Relaxed crystal structures

Sc2Rh3Al9 (C2/c), relaxed in r2SCAN:
{"group": "C2/c", "cell": {"a": 12.89, "b": 7.413, "c": 10.194, "beta": 114.72}, "sites": [["Sc", "8f", 0.1691, 0.0832, 0.2497], ["Rh", "4c", 0.25, 0.25, 0], ["Rh", "8f", 0.0862, 0.2412, 0.5002], ["Al", "4e", 0, 0.3652, 0.25], ["Al", "8f", 0.0581, 0.081, 0.9236], ["Al", "8f", 0.1033, 0.4146, 0.0581], ["Al", "8f", 0.1067, 0.3126, 0.7479], ["Al", "8f", 0.2259, 0.4153, 0.4259]]}

Sc2Ir3Al9 (C2/c), relaxed in r2SCAN:
{"group": "C2/c", "cell": {"a": 12.897, "b": 7.428, "c": 10.214, "beta": 114.68}, "sites": [["Sc", "8f", 0.1687, 0.0833, 0.2497], ["Ir", "4c", 0.25, 0.25, 0], ["Ir", "8f", 0.0861, 0.2414, 0.5], ["Al", "4e", 0, 0.3675, 0.25], ["Al", "8f", 0.0583, 0.0818, 0.9243], ["Al", "8f", 0.1038, 0.4152, 0.0601], ["Al", "8f", 0.1061, 0.3129, 0.7481], ["Al", "8f", 0.2258, 0.4157, 0.426]]}

La2Ir3Al9 (Cmcm), relaxed in r2SCAN:
{"group": "Cmcm", "cell": {"a": 13.16, "b": 7.704, "c": 9.638}, "sites": [["La", "8g", 0.338, 0.3328, 0.25], ["Ir", "4a", 0, 0, 0], ["Ir", "8e", 0.3294, 0, 0], ["Al", "4c", 0, 0.1333, 0.25], ["Al", "8f", 0, 0.3348, 0.5395], ["Al", "8g", 0.1025, 0.4415, 0.25], ["Al", "16h", 0.1657, 0.1697, 0.072]]}

Sc4Ir6Al17 (P1), no spin, relaxed in r2SCAN:
{"group": "P1", "cell": {"a": 7.358, "b": 7.415, "c": 9.249, "alpha": 89.87, "beta": 89.99, "gamma": 60.7}, "sites": [["Sc", "1a", 0.998, 0.664, 0.25], ["Sc", "1a", 0.3256, -0.0212, 0.2491], ["Sc", "1a", -0.0038, 0.3114, 0.7632], ["Sc", "1a", 0.672, 0.9933, 0.7493], ["Ir", "1a", 0.0015, -0.0137, -0.0007], ["Ir", "1a", -0.0029, -0.0127, 0.4987], ["Ir", "1a", 0.3168, 0.3161, 0.0005], ["Ir", "1a", 0.6694, 0.6616, 0], ["Ir", "1a", 0.3221, 0.3145, 0.5004], ["Ir", "1a", 0.67, 0.6592, 0.4977], ["Al", "1a", 0.8718, 0.1189, 0.2452], ["Al", "1a", 0.1254, 0.8602, 0.7494], ["Al", "1a", 0.6637, 0.3191, 0.5594], ["Al", "1a", 0.3285, 0.6546, 0.0581], ["Al", "1a", 0.6674, 0.3201, 0.9588], ["Al", "1a", 0.3299, 0.654, 0.4418], ["Al", "1a", 0.6616, 0.535, 0.2462], ["Al", "1a", 0.4385, 0.3264, 0.2501], ["Al", "1a", 0.3373, 0.433, 0.752], ["Al", "1a", 0.5547, 0.6442, 0.7502], ["Al", "1a", 0.6611, 0.9878, 0.0772], ["Al", "1a", -0.0052, 0.3217, 0.4361], ["Al", "1a", 0.6617, 0.9883, 0.4225], ["Al", "1a", 0.9955, 0.6546, 0.9272], ["Al", "1a", 0.3373, -0.0166, 0.9267], ["Al", "1a", 0.9965, 0.6515, 0.5779], ["Al", "1a", 0.3341, -0.0136, 0.5768]]}

Y2Ir3Al9 (Cmcm), relaxed in r2SCAN:
{"group": "Cmcm", "cell": {"a": 12.979, "b": 7.57, "c": 9.437}, "sites": [["Y", "8g", 0.3384, 0.333, 0.25], ["Ir", "4a", 0, 0, 0], ["Ir", "8e", 0.328, 0, 0], ["Al", "4c", 0, 0.1301, 0.25], ["Al", "8f", 0, 0.3336, 0.5487], ["Al", "8g", 0.1043, 0.4438, 0.25], ["Al", "16h", 0.1669, 0.1684, 0.0736]]}

Lu2Ir3Al9 (Cmcm), relaxed in r2SCAN:
{"group": "Cmcm", "cell": {"a": 12.911, "b": 7.522, "c": 9.342}, "sites": [["Lu", "8g", 0.3388, 0.3334, 0.25], ["Ir", "4a", 0, 0, 0], ["Ir", "8e", 0.3276, 0, 0], ["Al", "4c", 0, 0.1289, 0.25], ["Al", "8f", 0, 0.3329, 0.5525], ["Al", "8g", 0.105, 0.4448, 0.25], ["Al", "16h", 0.1674, 0.168, 0.075]]}

Ce2Ir3Al9 (Cmcm), relaxed in r2SCAN:
{"group": "Cmcm", "cell": {"a": 13.118, "b": 7.653, "c": 9.463}, "sites": [["Ce", "8g", 0.3376, 0.3337, 0.25], ["Ir", "4a", 0, 0, 0], ["Ir", "8e", 0.3283, 0, 0], ["Al", "4c", 0, 0.1313, 0.25], ["Al", "8f", 0, 0.3346, 0.5461], ["Al", "8g", 0.103, 0.4443, 0.25], ["Al", "16h", 0.1661, 0.1694, 0.0738]]}
